Relaxed structures: I-42m Cu2WS4(001) on P63mc ZnO(11-20)

1 cell of Cu2WS4(001) on 1 of ZnO(11-20), with [100] along [0001]; the film is strained by +3.7% and −3.6% in the plane and +0.5% along its normal. The learned potential PET-MAD placed the film on the substrate, for up to three pairs of terminations. DFT then relaxed up to 6 Å on each side of the interface, with the rest of the substrate held and the rest of the film rigid, and the same atoms of each slab alone.

The interface (8 Cu, 28 O, 16 S, 4 W and 28 Zn atoms), relaxed in r2SCAN+rVV10:
84
Lattice="5.2019 0 0 0 5.5981 0 0 0 56" pbc="T T F"
O 3.242 0.98 7.487
O 0.642 4.628 7.489
Zn 5.065 0.711 7.733
Zn 2.465 4.895 7.735
O 0.631 1.843 9.109
Zn 2.601 1.911 9.058
Zn 0 3.692 9.056
O 3.232 3.761 9.108
O 3.218 0.95 10.705
Zn 5.193 0.916 10.739
O 0.618 4.651 10.706
Zn 2.592 4.683 10.74
O 0.627 1.866 12.328
Zn 2.603 1.866 12.328
Zn 0.002 3.732 12.328
O 3.228 3.732 12.328
Zn 0.002 0.933 13.944
O 3.228 0.933 13.944
O 0.627 4.665 13.944
Zn 2.603 4.665 13.944
O 0.627 1.866 15.56
Zn 2.603 1.866 15.56
Zn 0.002 3.732 15.56
O 3.228 3.732 15.56
Zn 0.002 0.933 17.176
O 3.228 0.933 17.176
O 0.627 4.665 17.176
Zn 2.603 4.665 17.176
O 0.627 1.866 18.792
Zn 2.603 1.866 18.792
Zn 0.002 3.732 18.792
O 3.228 3.732 18.792
Zn 0.002 0.933 20.408
O 3.228 0.933 20.408
O 0.627 4.665 20.408
Zn 2.603 4.665 20.408
O 0.627 1.866 22.024
Zn 2.603 1.866 22.024
Zn 0.002 3.732 22.024
O 3.228 3.732 22.024
Zn 0.01 0.93 23.642
O 3.238 0.931 23.629
O 0.638 4.665 23.63
Zn 2.612 4.666 23.643
Zn 2.613 1.874 25.232
Zn 0.012 3.715 25.227
O 0.64 1.852 25.255
O 3.241 3.738 25.252
O 3.256 0.939 26.849
O 0.657 4.645 26.848
Zn 0.026 0.899 26.898
Zn 2.629 4.682 26.901
Zn 2.532 2.006 28.3
Zn 5.131 3.557 28.279
O 0.668 1.825 28.465
O 3.274 3.748 28.459
S 3.423 1.351 30.603
S 0.866 4.285 30.601
W 2.132 0.021 31.864
Cu 2.135 2.816 31.874
Cu 4.736 5.595 31.897
S 0.889 1.341 33.166
S 3.367 4.292 33.17
S 3.485 1.483 35.658
S 0.783 4.134 35.66
Cu 4.736 0.01 36.945
Cu 2.131 2.805 36.949
W 4.733 2.808 36.947
S 0.775 1.479 38.238
S 3.486 4.135 38.235
S 3.385 1.335 40.738
S 0.884 4.282 40.736
W 2.132 0.009 42.026
Cu 4.732 0.006 42.028
Cu 2.135 2.809 42.023
S 0.885 1.336 43.314
S 3.376 4.278 43.317
S 3.481 1.482 45.883
S 0.779 4.125 45.876
Cu 4.74 0.008 47.158
Cu 2.131 2.809 47.17
W 4.733 2.804 47.177
S 0.781 1.477 48.467
S 3.484 4.132 48.463

The strained slab of I-42m Cu2WS4(001) alone (8 Cu, 16 S and 4 W atoms), relaxed in r2SCAN+rVV10:
28
Lattice="5.2019 0 0 0 5.5981 0 0 0 32" pbc="T T F"
S 3.39 1.317 7.021
S 0.888 4.26 7.022
Cu 2.142 2.793 8.327
W 2.139 5.588 8.309
Cu 4.739 5.585 8.316
S 0.886 1.311 9.605
S 3.388 4.264 9.608
S 3.491 1.466 12.17
S 0.79 4.117 12.172
Cu 2.138 2.788 13.461
W 4.74 2.792 13.459
Cu 4.742 5.591 13.457
S 3.493 4.118 14.748
S 0.782 1.462 14.751
S 0.891 4.265 17.248
S 3.391 1.318 17.25
Cu 2.142 2.792 18.535
W 2.139 5.591 18.538
Cu 4.739 5.587 18.54
S 0.892 1.319 19.826
S 3.383 4.261 19.829
S 3.488 1.465 22.395
S 0.786 4.109 22.388
Cu 2.138 2.792 23.682
W 4.74 2.787 23.689
Cu 4.747 5.589 23.67
S 0.788 1.46 24.98
S 3.491 4.115 24.976
